Relaxed point defects in In2O3 (Ia-3)

Each is one defect in a periodic cell, named by the atoms that it adds and removes. Nearby atoms may have rearranged, and its site needn't be the most stable one. Unless it was free, the lattice is the bulk crystal's, which may come from another functional.

One interstitial Cu atom (CuIn32O48), relaxed in r2SCAN with the lattice free:
81
Lattice="-10.2258 -0.0255 -0.0223 -0.0255 -10.2018 0.0288 0.0223 -0.0288 10.2004" pbc="T T T"
In -2.538 -7.974 0.033
In -0.012 -0.008 0.001
In -4.933 -0.183 0.345
O -8.806 -3.797 0.942
O -6.525 -8.922 1.02
O -3.701 -6.46 0.976
O -1.438 -1.362 0.971
O -9.237 -6.581 1.321
O -4.131 -3.687 1.338
O -0.98 -8.781 1.37
O -6.479 -6.115 1.4
O -1.347 -4.149 1.42
O -6.144 -1.543 1.357
O -8.879 -1.017 1.391
O -3.711 -9.187 1.521
In -5.149 -7.644 2.233
In -10.226 -2.603 2.172
In -8.026 -5.145 2.518
In -2.895 -5.122 2.534
In -7.351 -0.045 2.548
In -2.159 -0.021 2.569
In -10.215 -7.685 2.873
In -5.115 -2.61 2.911
O -6.476 -4.17 3.643
O -3.76 -0.999 3.636
O -8.898 -9.267 3.678
O -4.134 -6.542 3.744
O -1.346 -6.091 3.663
O -9.247 -3.724 3.719
O -0.974 -1.461 3.743
O -6.117 -8.802 3.773
O -1.428 -8.866 4.137
O -8.793 -6.493 4.109
O -3.676 -3.772 4.112
O -6.54 -1.386 4.116
In -5.121 -10.224 5.091
In -7.686 -8.031 5.102
In -2.539 -7.312 5.077
In -10.219 -5.148 5.07
In -5.118 -5.107 5.054
In -7.674 -2.945 5.071
In -2.554 -2.231 5.084
In -0.01 -0.021 5.066
O -6.534 -6.479 6.04
O -8.85 -1.422 6.001
O -3.703 -8.84 6.056
O -1.424 -3.772 6.056
O -9.286 -8.815 6.422
O -0.968 -6.548 6.45
O -6.091 -3.719 6.418
O -4.117 -1.438 6.445
O -6.504 -9.309 6.547
O -3.715 -6.014 6.464
O -8.868 -4.18 6.5
O -1.347 -0.994 6.503
In -5.03 -7.502 7.224
In -0.02 -2.598 7.284
In -7.329 -5.134 7.641
In -2.174 -5.121 7.647
In -8.168 -0.092 7.562
In -2.879 -10.213 7.651
In -0.001 -7.668 8.011
In -5.079 -2.636 7.958
Cu -5.642 -9.725 8.38
O -6.568 -1.136 8.596
O -1.354 -9.252 8.797
O -4.078 -8.706 8.807
O -6.07 -6.551 8.826
O -8.847 -6.152 8.753
O -3.738 -4.173 8.764
O -0.954 -3.723 8.845
O -9.297 -1.502 8.818
O -8.805 -8.926 9.215
O -1.411 -6.475 9.233
O -6.523 -3.804 9.211
O -3.662 -1.393 9.237
In -7.693 -2.279 10.15
In -7.628 -7.407 10.173
In -10.193 -5.178 10.178
In -5.1 -5.141 10.198
In -2.519 -2.957 10.196

One interstitial He atom (HeIn32O48), relaxed in r2SCAN with the lattice free:
81
Lattice="-10.1656 -0.0082 0.0082 -0.0082 -10.1656 -0.0082 -0.0082 0.0082 10.1656" pbc="T T T"
In -7.632 -7.294 0.005
O -6.509 -8.84 0.95
O -3.654 -6.447 0.958
O -8.738 -3.764 0.966
O -1.421 -1.365 0.957
O -0.976 -8.761 1.326
O -9.2 -6.53 1.345
O -4.109 -3.679 1.332
O -6.047 -1.443 1.33
O -3.745 -9.219 1.402
O -6.426 -6.072 1.416
O -1.342 -4.132 1.411
O -8.818 -0.999 1.42
In -5.08 -7.644 2.179
In -10.162 -2.57 2.192
In -7.969 -5.107 2.537
In -2.883 -5.103 2.528
In -7.274 -0.024 2.528
In -2.194 -0.02 2.528
In -10.171 -7.653 2.877
In -5.08 -2.561 2.873
O -8.825 -9.224 3.64
O -1.34 -6.07 3.647
O -6.424 -4.132 3.644
O -3.735 -0.991 3.646
O -6.051 -8.767 3.711
O -4.109 -6.527 3.722
O -9.195 -3.688 3.735
O -0.968 -1.444 3.725
O -1.43 -8.841 4.09
O -8.741 -6.456 4.107
O -3.656 -3.758 4.099
O -6.504 -1.368 4.099
In -7.619 -8.003 5.052
In -2.538 -7.297 5.066
In -10.161 -5.113 5.079
In -5.079 -5.1 5.065
In -7.621 -2.91 5.07
In -2.538 -2.217 5.07
In -10.167 -0.029 5.075
In -5.077 -0.025 5.069
O -3.659 -8.84 6.031
O -6.49 -6.442 6.019
O -1.42 -3.76 6.037
O -8.744 -1.378 6.041
O -9.222 -8.784 6.409
O -0.968 -6.524 6.415
O -6.049 -3.674 6.416
O -4.109 -1.445 6.414
O -6.427 -9.237 6.472
O -3.73 -6.066 6.488
O -8.817 -4.14 6.499
O -1.344 -0.991 6.494
In -5.07 -7.634 7.252
In -10.166 -2.57 7.272
He -7.629 -7.644 7.611
In -7.271 -5.085 7.621
In -2.198 -5.095 7.611
In -7.98 -0.038 7.609
In -2.887 -0.02 7.611
In -0.023 -7.647 7.961
In -5.084 -2.553 7.959
O -1.363 -9.215 8.726
O -3.74 -4.124 8.728
O -6.433 -0.983 8.731
O -4.125 -8.756 8.799
O -6.037 -6.505 8.813
O -8.832 -6.052 8.751
O -0.976 -3.669 8.808
O -9.201 -1.449 8.815
O -8.769 -8.847 9.204
O -1.434 -6.441 9.183
O -6.507 -3.745 9.189
O -3.665 -1.355 9.185
In -2.555 -7.984 10.148
In -10.173 -5.098 10.161
In -5.083 -5.094 10.155
In -2.547 -2.898 10.152
In -7.629 -2.213 10.161
In -10.171 -0.023 10.165
In -5.09 -0.01 10.151

One interstitial Li atom (In32LiO48), relaxed in r2SCAN with the lattice free:
81
Lattice="-10.1894 0 0 0 -10.1952 0.0191 0 -0.0191 10.192" pbc="T T T"
In -10.186 -10.191 0.037
In -10.188 -5.107 0.012
In -5.101 -5.102 0.024
In -2.535 -2.905 0.011
In -5.062 -0.057 0.104
O -6.516 -8.865 0.996
O -3.676 -6.461 0.971
O -8.763 -3.757 0.975
O -1.421 -1.35 0.97
O -6.087 -1.462 1.349
O -0.975 -8.765 1.361
O -9.213 -6.533 1.353
O -6.448 -6.076 1.433
O -1.346 -4.132 1.433
O -4.119 -3.681 1.357
O -8.844 -0.983 1.421
O -3.733 -9.217 1.451
In -5.105 -7.634 2.21
In -10.187 -2.562 2.205
In -7.318 -0.006 2.543
In -2.179 -0.006 2.543
In -7.994 -5.104 2.553
In -2.887 -5.104 2.553
In -10.187 -7.646 2.9
In -5.105 -2.574 2.896
O -8.844 -9.225 3.684
O -4.119 -6.526 3.749
O -1.346 -6.076 3.673
O -6.448 -4.131 3.672
O -0.975 -1.442 3.744
O -3.733 -0.99 3.655
O -6.087 -8.745 3.757
O -9.213 -3.674 3.753
O -1.421 -8.858 4.135
O -8.763 -6.451 4.131
O -3.676 -3.747 4.134
O -6.516 -1.342 4.11
In -5.062 -10.151 5.002
In -7.656 -7.994 5.114
In -2.535 -7.303 5.095
In -10.188 -5.1 5.094
In -5.101 -5.105 5.082
In -7.635 -2.894 5.096
In -2.554 -2.212 5.093
In -10.186 -0.016 5.068
O -3.666 -8.838 6.08
O -6.521 -6.461 6.074
O -1.434 -3.756 6.07
O -8.777 -1.362 6.062
O -0.963 -6.531 6.447
O -6.062 -3.695 6.442
O -9.225 -8.778 6.452
O -3.734 -6.049 6.51
O -8.836 -4.135 6.521
O -4.216 -1.325 6.507
O -1.344 -1.007 6.499
O -6.431 -9.253 6.56
In -5.062 -7.567 7.292
In -10.186 -2.585 7.298
In -7.31 -5.113 7.649
In -2.182 -5.113 7.649
In -8.071 -0.016 7.639
Li -5.346 -0.016 7.639
In -2.793 -0.016 7.639
In -10.186 -7.641 8
In -5.062 -2.659 8.005
O -6.431 -0.974 8.737
O -1.344 -9.219 8.799
O -4.216 -8.901 8.79
O -8.836 -6.091 8.777
O -3.734 -4.177 8.788
O -9.225 -1.448 8.846
O -6.062 -6.532 8.855
O -0.963 -3.696 8.85
O -8.777 -8.864 9.235
O -1.434 -6.47 9.227
O -6.521 -3.766 9.224
O -3.666 -1.388 9.218
In -2.554 -8.014 10.205
In -7.635 -7.333 10.202
In -7.656 -2.232 10.184

One interstitial Mg atom (In32MgO48), relaxed in r2SCAN with the lattice free:
81
Lattice="-10.209 0.0192 0.0192 0.0192 -10.209 -0.0192 -0.0192 0.0192 10.209" pbc="T T T"
In -7.658 -7.312 0.008
In -7.67 -2.15 0.027
In -10.177 -0.026 0.02
In -2.392 -8.128 0.137
In -5.384 -4.814 0.292
O -3.751 -6.432 0.85
O -6.489 -8.837 0.951
O -8.784 -3.748 0.972
O -1.425 -1.373 0.968
O -9.269 -6.529 1.337
O -3.706 -9.245 1.44
O -0.876 -8.866 1.393
O -1.361 -4.155 1.397
O -4.103 -3.605 1.425
O -6.065 -1.414 1.358
O -6.518 -6.096 1.501
O -8.854 -0.971 1.457
In -5.08 -7.655 2.197
In -0.005 -2.569 2.197
In -8.049 -5.079 2.578
In -2.887 -5.099 2.565
In -7.309 0.015 2.556
In -2.189 -0.048 2.587
In -10.198 -7.641 2.926
In -5.119 -2.528 2.956
O -8.848 -9.229 3.663
O -6.06 -8.773 3.734
O -1.347 -6.087 3.67
O -6.451 -4.134 3.692
O -3.757 -0.982 3.687
O -4.105 -6.526 3.767
O -9.227 -3.649 3.762
O -0.969 -1.443 3.756
O -1.425 -8.865 4.131
O -8.78 -6.442 4.124
O -6.549 -1.344 4.135
O -3.67 -3.769 4.177
In -7.679 -8.01 5.058
In -2.538 -7.325 5.117
In -10.172 -5.086 5.084
In -5.095 -5.108 5.132
In -7.648 -2.89 5.122
In -2.557 -2.181 5.106
In -10.212 0.014 5.12
In -5.112 -0.022 5.08
O -1.352 -3.694 5.993
O -3.701 -8.867 6.057
O -6.552 -6.473 6.071
O -8.775 -1.331 6.086
O -6.504 -9.303 6.449
O -0.96 -6.498 6.429
O -9.243 -8.755 6.45
O -8.845 -4.119 6.542
O -6.062 -3.69 6.478
O -4.13 -1.417 6.463
O -1.353 -0.956 6.541
O -3.762 -6.12 6.732
In -5.249 -7.788 7.188
In -10.17 -2.5 7.305
In -2.09 -4.95 7.508
In -2.874 -10.179 7.635
In -7.309 -5.099 7.66
In -8.037 0.019 7.674
In -0.02 -7.661 7.971
In -5.119 -2.521 8.003
O -1.332 -9.239 8.798
O -8.878 -6.074 8.789
O -0.973 -3.647 8.823
O -6.449 -0.91 8.786
O -4.079 -8.564 8.859
O -5.962 -6.428 8.884
O -3.786 -4.237 8.868
O -9.236 -1.4 8.873
Mg -3.87 -6.328 8.968
O -8.782 -8.833 9.228
O -1.634 -6.437 9.176
O -6.612 -3.662 9.219
O -3.692 -1.32 9.222
In -5.09 -10.164 10.193
In -0.035 -5.103 10.188
In -2.563 -2.889 10.197

One interstitial Zn atom (In32O48Zn), relaxed in r2SCAN with the lattice free:
81
Lattice="-10.2124 0.0188 0.0188 0.0188 -10.2124 -0.0188 -0.0188 0.0188 10.2124" pbc="T T T"
In -7.664 -7.325 0.017
In -7.684 -2.15 0.022
In -10.19 -0.019 0.018
In -2.417 -8.122 0.093
In -5.403 -4.799 0.309
O -3.733 -6.431 0.872
O -6.495 -8.848 0.96
O -8.779 -3.748 0.981
O -1.426 -1.367 0.971
O -9.257 -6.531 1.349
O -3.711 -9.243 1.431
O -0.896 -8.851 1.377
O -1.354 -4.148 1.401
O -4.101 -3.604 1.418
O -6.076 -1.423 1.36
O -6.513 -6.101 1.504
O -8.862 -0.968 1.455
In -5.082 -7.669 2.202
In -0.004 -2.564 2.203
In -8.052 -5.087 2.59
In -2.878 -5.091 2.569
In -7.316 0.014 2.562
In -2.192 -0.036 2.581
In -10.202 -7.647 2.922
In -5.116 -2.518 2.958
O -8.85 -9.23 3.669
O -6.065 -8.776 3.741
O -4.106 -6.523 3.744
O -1.342 -6.086 3.67
O -6.454 -4.127 3.685
O -3.756 -0.972 3.69
O -9.235 -3.653 3.767
O -0.972 -1.439 3.756
O -1.42 -8.865 4.126
O -8.784 -6.446 4.136
O -6.55 -1.341 4.14
O -3.672 -3.759 4.163
In -7.675 -8.011 5.072
In -2.537 -7.323 5.103
In -10.183 -5.09 5.095
In -5.101 -5.104 5.114
In -7.657 -2.886 5.122
In -2.555 -2.186 5.107
In -10.217 0.014 5.122
In -5.113 -0.013 5.089
O -1.37 -3.712 6.014
O -3.688 -8.866 6.057
O -6.544 -6.472 6.077
O -8.782 -1.333 6.09
O -0.957 -6.514 6.436
O -6.49 -9.288 6.47
O -9.239 -8.763 6.455
O -8.855 -4.119 6.544
O -6.073 -3.688 6.472
O -4.135 -1.419 6.46
O -1.356 -0.963 6.538
O -3.756 -6.093 6.636
In -5.207 -7.767 7.199
In -10.185 -2.509 7.31
In -2.099 -4.996 7.535
In -7.315 -5.102 7.652
In -8.035 0.018 7.673
In -2.898 0.014 7.655
In -0.004 -7.665 7.979
In -5.131 -2.52 7.996
O -1.337 -9.245 8.788
O -8.857 -6.077 8.797
O -0.978 -3.659 8.829
O -6.463 -0.926 8.79
O -4.109 -8.666 8.855
O -5.986 -6.451 8.89
O -3.79 -4.217 8.851
O -9.25 -1.4 8.874
Zn -3.926 -6.277 9.025
O -8.783 -8.842 9.234
O -1.536 -6.447 9.208
O -6.617 -3.671 9.22
O -3.698 -1.345 9.224
In -0.015 -5.101 10.197
In -2.553 -2.888 10.2
In -5.117 0.025 10.219

One interstitial B atom (BIn32O48), relaxed in r2SCAN with the lattice free:
81
Lattice="-10.2315 0.0172 0.0176 0.0172 -10.2618 0.0284 -0.0176 -0.0284 10.2414" pbc="T T T"
In -0.023 -10.235 0.038
In -2.521 -8.066 0.036
In -0.06 -5.209 0.034
B -7.343 -4.382 0.339
O -8.51 -3.832 0.825
O -6.713 -5.389 1.028
O -1.42 -1.34 1.015
O -6.477 -8.758 1.072
O -3.671 -6.549 1.082
O -4.071 -3.725 1.33
O -0.952 -8.819 1.392
O -6.09 -1.359 1.351
O -3.697 -9.329 1.464
O -9.174 -6.532 1.452
O -1.243 -4.123 1.468
O -8.915 -0.992 1.497
In -0.038 -2.52 2.299
In -4.955 -7.843 2.362
In -7.309 -10.251 2.649
In -2.861 -5.109 2.614
In -2.204 -0.011 2.601
In -8.038 -5.235 2.826
In -5.105 -2.585 2.885
In 0.008 -7.727 2.953
O -1.34 -6.125 3.714
O -9.243 -3.703 3.745
O -3.766 -1.001 3.688
O -8.865 -9.292 3.753
O -6.065 -8.88 3.846
O -4.111 -6.563 3.822
O -6.454 -4.199 3.771
O -0.989 -1.43 3.819
O -6.536 -1.405 4.146
O -1.416 -8.915 4.185
O -3.691 -3.775 4.159
O -8.849 -6.536 4.293
In -2.562 -2.226 5.131
In -5.11 -0.037 5.136
In 0.003 -10.27 5.177
In -7.657 -8.087 5.18
In -2.543 -7.369 5.163
In -5.078 -5.133 5.183
In -0.043 -5.137 5.153
In -7.661 -2.905 5.168
O -3.668 -8.921 6.135
O -6.519 -6.523 6.102
O -1.439 -3.777 6.115
O -8.812 -1.371 6.122
O -9.25 -8.832 6.528
O -0.979 -6.579 6.511
O -4.12 -1.433 6.458
O -6.451 -9.305 6.598
O -3.755 -6.128 6.597
O -8.89 -4.154 6.555
O -6.12 -3.729 6.609
O -1.353 -0.999 6.573
In -0.015 -2.586 7.347
In -5.094 -7.728 7.354
In -7.379 -5.237 7.611
In -8.022 -10.253 7.682
In -2.875 -10.257 7.7
In -2.197 -5.138 7.677
In -0.018 -7.732 8.038
In -5.06 -2.516 7.989
O -1.346 -9.289 8.839
O -3.775 -4.096 8.754
O -6.446 -1.01 8.762
O -4.125 -8.833 8.925
O -6.081 -6.564 8.892
O -8.891 -6.134 8.863
O -0.969 -3.736 8.918
O -9.302 -1.385 8.893
O -8.799 -8.948 9.304
O -1.487 -6.516 9.281
O -3.672 -1.351 9.257
O -6.786 -3.855 9.46
In -4.831 -5.288 10.126
In -7.693 -7.408 10.236
In -7.72 -1.91 10.219
In -5.077 -10.249 10.265
In -2.533 -2.893 10.251

One interstitial Fe atom (FeIn32O48, net moment 4.2 μB), relaxed in r2SCAN with the lattice free:
81
Lattice="-10.2224 0.0283 0.0283 0.0283 -10.2224 -0.0283 -0.0283 0.0283 10.2224" pbc="T T T"
In -7.657 -7.347 0.026
In -5.803 -4.4 0.708
O -3.645 -6.479 0.892
O -6.486 -8.885 0.955
O -8.725 -3.759 0.986
O -1.414 -1.365 0.962
O -0.926 -8.831 1.328
O -6.08 -1.478 1.35
O -3.707 -9.26 1.4
O -9.256 -6.538 1.363
O -1.318 -4.153 1.391
O -4.033 -3.561 1.438
O -8.875 -0.952 1.448
O -6.533 -6.17 1.547
In -5.06 -7.704 2.196
In -10.213 -2.538 2.226
In -8.104 -5.135 2.649
In -2.855 -5.083 2.562
In -7.321 0.01 2.57
In -2.188 -0.023 2.557
In 0.006 -7.693 2.885
In -5.068 -2.459 3.01
O -6.444 -4.123 3.631
O -8.84 -9.235 3.665
O -6.056 -8.789 3.743
O -4.099 -6.52 3.7
O -1.333 -6.091 3.66
O -0.968 -1.443 3.746
O -3.735 -0.93 3.722
O -9.251 -3.66 3.78
O -1.405 -8.879 4.104
O -8.817 -6.468 4.179
O -3.665 -3.745 4.162
O -6.543 -1.328 4.156
In -7.652 -8.015 5.085
In -2.532 -7.329 5.074
In -10.218 -5.091 5.126
In -5.098 -5.11 5.086
In -7.664 -2.882 5.118
In -2.538 -2.195 5.122
In -10.222 0.019 5.127
In -5.112 0.018 5.123
O -3.649 -8.871 6.055
O -6.523 -6.468 6.07
O -1.4 -3.752 6.054
O -8.788 -1.334 6.095
O -0.955 -6.554 6.432
O -6.078 -3.689 6.446
O -6.451 -9.249 6.499
O -9.227 -8.769 6.452
O -3.745 -6.087 6.526
O -8.866 -4.118 6.542
O -4.141 -1.42 6.461
O -1.353 -0.976 6.533
In -5.103 -7.722 7.23
In -10.208 -2.523 7.316
In -7.319 -5.115 7.627
In -2.13 -5.1 7.58
In -8.036 0.042 7.666
In -2.903 -0.006 7.66
In -10.197 -7.643 8.002
In -5.149 -2.518 7.983
O -1.332 -9.248 8.749
O -4.116 -8.777 8.845
O -8.823 -6.075 8.811
O -3.752 -4.188 8.773
O -0.971 -3.68 8.835
O -6.486 -0.918 8.793
O -6.015 -6.529 8.852
O -9.302 -1.358 8.863
O -8.783 -8.842 9.24
O -1.426 -6.458 9.216
O -6.67 -3.642 9.161
O -3.711 -1.38 9.227
Fe -4.336 -5.867 9.436
In -2.481 -8.073 10.203
In -10.209 -5.077 10.221
In -2.527 -2.884 10.188
In -7.772 -2.07 10.195
In -10.249 0.043 10.24
In -5.121 0.006 10.226
